Relaxed structures from a DFT study of Pd on Si's site next to interstitial H in Si (Fd-3m)

They can include metastable forms, forms that only their symmetry keeps from distorting, and reference structures, such as a clean host or a free molecule. Many lattices were held, and may come from another functional. Learned potentials proposed many of the starting structures, and made any amorphous part.

A supercell with the defect (1 H, 1 Pd and 63 Si atoms, charge +1), relaxed in r2SCAN:
65
Lattice="10.8884 0 0 0 0 10.8885 0 -10.8885 0" pbc="T T T"
Si 0.68 -10.199 0.675
Si 6.141 -10.197 0.656
Si 3.386 -7.475 0.672
Si 8.848 -7.48 0.673
Si 0.661 -4.758 0.7
Si 6.137 -4.75 0.689
Si 3.4 -2.037 0.672
Si 8.845 -2.042 0.696
Si 4.814 -8.774 1.971
Si 10.211 -8.839 2.034
Si 2.042 -6.115 2.043
Si 7.503 -6.103 2.039
Si 7.486 -0.656 2.038
Si 4.746 -3.37 2.061
Si 10.213 -3.381 2.068
Si 2.076 -0.673 2.051
Si 3.5 -10.103 3.299
Si 8.862 -10.205 3.398
Si 0.681 -7.481 3.392
Si 6.143 -7.46 3.391
Si 3.418 -4.773 3.405
Si 8.833 -4.737 3.415
Si 0.711 -2.028 3.421
Si 6.098 -1.949 3.409
Si 7.487 -8.843 4.739
Si 2.075 -8.856 4.756
Si 4.775 -6.128 4.764
Si 10.202 -6.12 4.782
Si 2.056 -3.43 4.758
Si 7.433 -3.363 4.789
Pd 4.542 -0.686 4.767
Si 10.216 -0.681 4.763
Si 6.097 -10.215 6.029
H 4.864 -1.871 5.958
Si 0.711 -10.227 6.111
Si 3.4 -7.478 6.12
Si 8.846 -7.503 6.126
Si 0.68 -4.773 6.138
Si 6.105 -4.772 6.149
Si 8.85 -2.043 6.123
Si 3.342 -2.24 6.326
Si 7.435 -0.706 7.443
Si 4.746 -8.865 7.454
Si 10.216 -8.872 7.465
Si 2.028 -6.147 7.496
Si 7.496 -6.13 7.48
Si 10.21 -3.404 7.486
Si 2.054 -0.674 7.515
Si 4.731 -3.554 7.639
Si 8.835 -10.221 8.818
Si 0.663 -7.506 8.844
Si 6.139 -7.497 8.833
Si 8.851 -4.766 8.848
Si 3.418 -10.209 8.857
Si 3.356 -4.86 8.943
Si 0.68 -2.057 8.856
Si 6.106 -2.064 8.855
Si 2.044 -8.849 10.202
Si 7.504 -8.849 10.186
Si 4.767 -6.157 10.239
Si 10.211 -6.124 10.207
Si 2.028 -3.413 10.23
Si 7.496 -3.397 10.211
Si 4.775 -0.682 10.211
Si 10.202 -0.699 10.203

A supercell with the defect (1 H, 1 Pd and 63 Si atoms, charge +1), relaxed in HSE06:
65
Lattice="10.8884 0 0 0 0 10.8885 0 -10.8885 0" pbc="T T T"
Si 0.682 -10.2 0.676
Si 6.144 -10.196 0.651
Si 3.385 -7.475 0.672
Si 8.848 -7.479 0.673
Si 0.661 -4.759 0.702
Si 6.136 -4.747 0.692
Si 3.399 -2.037 0.672
Si 8.845 -2.042 0.698
Si 4.821 -8.768 1.964
Si 10.215 -8.837 2.031
Si 2.043 -6.115 2.043
Si 7.506 -6.099 2.039
Si 7.488 -0.651 2.035
Si 4.743 -3.366 2.063
Si 10.215 -3.38 2.068
Si 2.079 -0.674 2.052
Si 3.507 -10.096 3.29
Si 8.866 -10.203 3.395
Si 0.682 -7.481 3.393
Si 6.145 -7.457 3.39
Si 3.417 -4.774 3.406
Si 8.831 -4.732 3.417
Si 0.712 -2.028 3.423
Si 6.098 -1.942 3.41
Si 7.491 -8.842 4.732
Si 2.079 -8.857 4.756
Si 4.776 -6.127 4.764
Si 10.2 -6.12 4.781
Si 2.054 -3.433 4.76
Si 7.431 -3.357 4.792
Pd 4.52 -0.687 4.767
Si 10.217 -0.68 4.763
Si 6.098 -10.216 6.022
H 4.849 -1.869 5.958
Si 0.713 -10.228 6.11
Si 3.399 -7.477 6.12
Si 8.847 -7.505 6.125
Si 0.678 -4.775 6.141
Si 8.851 -2.042 6.125
Si 6.106 -4.773 6.15
Si 3.337 -2.259 6.344
Si 4.743 -8.869 7.448
Si 7.433 -0.708 7.439
Si 10.219 -8.872 7.464
Si 2.028 -6.148 7.496
Si 7.498 -6.131 7.479
Si 10.209 -3.405 7.488
Si 2.052 -0.676 7.517
Si 4.736 -3.563 7.648
Si 8.834 -10.221 8.814
Si 0.663 -7.507 8.845
Si 6.138 -7.5 8.829
Si 8.85 -4.768 8.85
Si 3.417 -10.211 8.857
Si 3.354 -4.865 8.948
Si 0.678 -2.058 8.858
Si 6.107 -2.066 8.856
Si 2.045 -8.849 10.201
Si 7.507 -8.846 10.182
Si 4.769 -6.159 10.241
Si 10.212 -6.124 10.207
Si 2.028 -3.413 10.231
Si 7.498 -3.397 10.212
Si 4.775 -0.682 10.21
Si 10.2 -0.697 10.204

A supercell with the defect (1 H, 1 Pd and 63 Si atoms, charge +1), relaxed in PBEsol:
65
Lattice="10.8884 0 0 0 0 10.8885 0 -10.8885 0" pbc="T T T"
Si 0.678 -10.199 0.675
Si 6.141 -10.198 0.657
Si 3.381 -7.476 0.675
Si 8.848 -7.479 0.672
Si 0.658 -4.755 0.699
Si 6.137 -4.749 0.689
Si 3.4 -2.035 0.672
Si 8.84 -2.043 0.697
Si 4.811 -8.777 1.974
Si 10.209 -8.839 2.034
Si 2.039 -6.113 2.044
Si 7.503 -6.102 2.039
Si 7.483 -0.66 2.04
Si 4.749 -3.366 2.063
Si 10.21 -3.38 2.069
Si 2.077 -0.671 2.054
Si 3.513 -10.119 3.313
Si 8.86 -10.206 3.399
Si 0.68 -7.481 3.393
Si 6.144 -7.462 3.392
Si 3.42 -4.773 3.402
Si 8.833 -4.737 3.417
Si 0.711 -2.027 3.419
Si 6.089 -1.935 3.421
Si 7.485 -8.847 4.742
Si 2.078 -8.86 4.753
Si 4.777 -6.128 4.763
Si 10.201 -6.121 4.786
Si 2.058 -3.427 4.752
Si 7.43 -3.36 4.786
Pd 4.538 -0.708 4.788
Si 10.215 -0.68 4.762
Si 6.088 -10.228 6.016
H 4.922 -1.881 5.969
Si 0.711 -10.225 6.108
Si 3.4 -7.478 6.118
Si 8.843 -7.504 6.127
Si 0.684 -4.77 6.135
Si 6.101 -4.766 6.148
Si 8.85 -2.042 6.123
Si 3.342 -2.223 6.312
Si 4.749 -8.869 7.449
Si 7.433 -0.704 7.442
Si 10.214 -8.873 7.464
Si 2.028 -6.147 7.493
Si 7.493 -6.126 7.478
Si 10.212 -3.403 7.485
Si 2.053 -0.667 7.514
Si 4.722 -3.55 7.636
Si 8.836 -10.222 8.818
Si 0.662 -7.505 8.841
Si 6.139 -7.498 8.831
Si 8.852 -4.764 8.845
Si 3.42 -10.206 8.857
Si 3.353 -4.863 8.945
Si 0.683 -2.055 8.853
Si 6.103 -2.063 8.85
Si 2.042 -8.849 10.201
Si 7.504 -8.849 10.186
Si 4.766 -6.161 10.242
Si 10.21 -6.123 10.206
Si 2.028 -3.411 10.23
Si 7.494 -3.397 10.208
Si 4.776 -0.681 10.211
Si 10.201 -0.704 10.204

A supercell with the defect (1 H, 1 Pd and 63 Si atoms, charge +1), relaxed in RPBE:
65
Lattice="10.8884 0 0 0 0 10.8885 0 -10.8885 0" pbc="T T T"
Si 0.678 -10.199 0.673
Si 6.143 -10.198 0.654
Si 3.382 -7.475 0.672
Si 8.849 -7.479 0.673
Si 0.66 -4.757 0.701
Si 6.137 -4.749 0.689
Si 3.401 -2.036 0.672
Si 8.844 -2.044 0.697
Si 4.818 -8.771 1.967
Si 10.211 -8.839 2.033
Si 2.041 -6.114 2.044
Si 7.505 -6.101 2.039
Si 2.075 -0.67 2.05
Si 7.486 -0.658 2.038
Si 4.749 -3.369 2.061
Si 10.212 -3.38 2.07
Si 3.496 -10.097 3.292
Si 8.863 -10.205 3.397
Si 0.678 -7.479 3.394
Si 6.146 -7.459 3.392
Si 3.42 -4.774 3.402
Si 8.832 -4.735 3.417
Si 0.712 -2.026 3.42
Si 6.098 -1.948 3.411
Si 7.489 -8.844 4.739
Si 2.075 -8.855 4.754
Si 4.776 -6.128 4.764
Si 10.199 -6.119 4.783
Si 2.056 -3.43 4.755
Si 7.431 -3.362 4.788
Pd 4.526 -0.692 4.773
Si 10.215 -0.681 4.763
Si 6.097 -10.216 6.028
H 4.88 -1.882 5.971
Si 0.712 -10.227 6.109
Si 3.4 -7.477 6.119
Si 8.846 -7.504 6.126
Si 0.681 -4.771 6.136
Si 6.105 -4.771 6.15
Si 8.85 -2.042 6.123
Si 3.337 -2.246 6.332
Si 7.434 -0.704 7.443
Si 4.749 -8.866 7.451
Si 10.216 -8.874 7.464
Si 2.027 -6.148 7.494
Si 7.497 -6.129 7.479
Si 10.211 -3.403 7.485
Si 2.054 -0.671 7.515
Si 4.731 -3.559 7.645
Si 8.835 -10.222 8.817
Si 0.662 -7.507 8.843
Si 6.139 -7.497 8.832
Si 8.852 -4.766 8.847
Si 3.42 -10.208 8.856
Si 3.352 -4.865 8.948
Si 0.681 -2.055 8.855
Si 6.107 -2.065 8.853
Si 2.044 -8.85 10.2
Si 7.506 -8.848 10.185
Si 4.768 -6.16 10.242
Si 10.212 -6.124 10.207
Si 2.027 -3.411 10.232
Si 7.496 -3.398 10.21
Si 4.776 -0.682 10.21
Si 10.2 -0.7 10.203
